Relaxed surfaces of GaAl2Ir4 (I4/mmm)

Miller indices refer to the conventional cell with roughly a = 3.0 Å, c = 21.8 Å. A slab's termination, or an adsorbate's site, needn't be the most stable one. Unless it was free, the lattice is the bulk crystal's, which may come from another functional.

A (107) slab (10 Al, 5 Ga and 20 Ir atoms), relaxed in r2SCAN:
35
Lattice="2.9622 0 0 -1.4811 15.0737 0 0 0 23.2046" pbc="T T F"
Ga 1.481 4.856 6.878
Al 1.481 0.58 7.231
Ir 0 6.95 7.243
Al 1.481 9.092 7.205
Ir 0 2.728 7.317
Ir 0 11.219 7.56
Ir 1.481 13.494 7.577
Ga 1.481 2.838 9.317
Ir 0 4.951 9.317
Al 1.481 7.097 9.273
Ir 0 9.185 9.413
Ir 0 0.681 9.488
Al 0 13.635 9.582
Ir 1.481 11.539 9.806
Al 1.481 5.074 11.341
Ir 0 7.153 11.396
Ir 0 2.929 11.47
Ga 1.481 0.812 11.602
Ir 1.481 13.768 11.734
Ir 1.481 9.544 11.809
Al 0 11.623 11.864
Ir 0 5.158 13.398
Al 1.481 3.062 13.622
Ir 0 0.943 13.716
Ir 1.481 7.512 13.791
Al 0 9.6 13.932
Ir 1.481 11.746 13.888
Ga 0 13.859 13.887
Ir 0 3.203 15.628
Ir 1.481 5.478 15.644
Ir 1.481 13.969 15.888
Al 1.481 1.043 15.973
Al 0 7.605 16
Ir 1.481 9.747 15.962
Ga 0 11.841 16.327

A (001) slab (4 Al, 2 Ga and 8 Ir atoms), relaxed in r2SCAN:
14
Lattice="4.1892 0 0 0 4.1892 0 0 0 25.2619" pbc="T T F"
Ga 0 0 7.338
Ir 2.095 0 8.707
Ir 0 2.095 8.701
Al 2.095 2.095 10.091
Al 0 0 10.221
Ir 2.095 0 11.702
Ir 0 2.095 11.684
Ir 0 0 13.578
Ir 2.095 2.095 13.56
Al 0 2.095 15.041
Al 2.095 0 15.171
Ir 0 0 16.561
Ir 2.095 2.095 16.555
Ga 0 2.095 17.924

A (110) slab (10 Al, 5 Ga and 20 Ir atoms), relaxed in r2SCAN:
35
Lattice="4.1892 0 0 -2.0946 10.9419 0 0 0 22.6984" pbc="T T F"
Ga 0 0 6.779
Al 0 3.08 7.031
Al 2.094 7.862 7.031
Ir 2.095 1.543 7.196
Ir 0 9.399 7.196
Ir 2.095 4.546 7.416
Ir -0.001 6.396 7.416
Ga 2.095 0 9.153
Ir -0.001 1.494 9.271
Al 2.093 2.992 9.278
Ir -0.003 4.48 9.272
Ir 2.097 6.462 9.272
Al 0.002 7.95 9.278
Ir 2.095 9.448 9.271
Ga 0 0 11.349
Ir 2.093 1.475 11.349
Al -0.004 3.019 11.349
Ir 2.089 4.468 11.349
Ir 0.006 6.474 11.349
Al 2.098 7.923 11.349
Ir 0.001 9.467 11.349
Ir -0.001 1.494 13.427
Al 2.093 2.992 13.42
Ir -0.003 4.48 13.427
Ir 2.097 6.462 13.427
Al 0.002 7.95 13.42
Ir 2.095 9.448 13.427
Ga 2.095 0 13.546
Ir 2.095 4.546 15.283
Ir -0.001 6.396 15.283
Ir 2.095 1.543 15.503
Ir 0 9.399 15.503
Al 0 3.08 15.668
Al 2.094 7.862 15.668
Ga 0 0 15.92

A (105) slab (10 Al, 5 Ga and 20 Ir atoms), relaxed in r2SCAN:
35
Lattice="2.9622 0 0 -1.4811 13.2124 0 0 0 26.4665" pbc="T T F"
Al 1.481 10.569 7.584
Ir 0 12.562 7.56
Ga 1.481 6.502 7.906
Ir 0 8.553 8.042
Ir 0 4.599 8.748
Al 1.481 2.524 8.901
Ir 0 0.538 9.388
Ir 0 11.116 9.785
Al 1.481 9.084 10.037
Ir 0 7.01 10.46
Ga 1.481 4.94 10.74
Ir 0 2.828 11.164
Al 1.481 0.72 11.49
Ir 1.481 11.919 11.956
Ir 0 9.453 12.127
Al 1.481 7.427 12.464
Ir 0 5.326 12.856
Ga 1.481 3.25 13.233
Ir 0 1.175 13.611
Al 0 12.286 14.003
Ir 1.481 10.26 14.34
Ir 0 7.794 14.511
Al 1.481 5.781 14.977
Ir 0 3.673 15.303
Ga 1.481 1.561 15.727
Ir 1.481 12.703 16.007
Al 0 10.629 16.43
Ir 1.481 8.598 16.681
Ir 0 5.963 17.078
Al 1.481 3.977 17.566
Ir 0 1.902 17.719
Ir 1.481 11.16 18.425
Ga 1.481 -0.001 18.561
Ir 1.481 7.152 18.906
Al 0 9.144 18.882
